Relaxed crystal structures

V6Fe7 (R-3m), relaxed in r2SCAN:
{"group": "R-3m", "cell": {"a": 4.694, "c": 25.188}, "sites": [["V", "6c", 0, 0, 0.1675], ["V", "6c", 0, 0, 0.3516], ["V", "6c", 0, 0, 0.4557], ["Fe", "3a", 0, 0, 0], ["Fe", "18h", 0.1673, 0.8327, 0.9227]]}
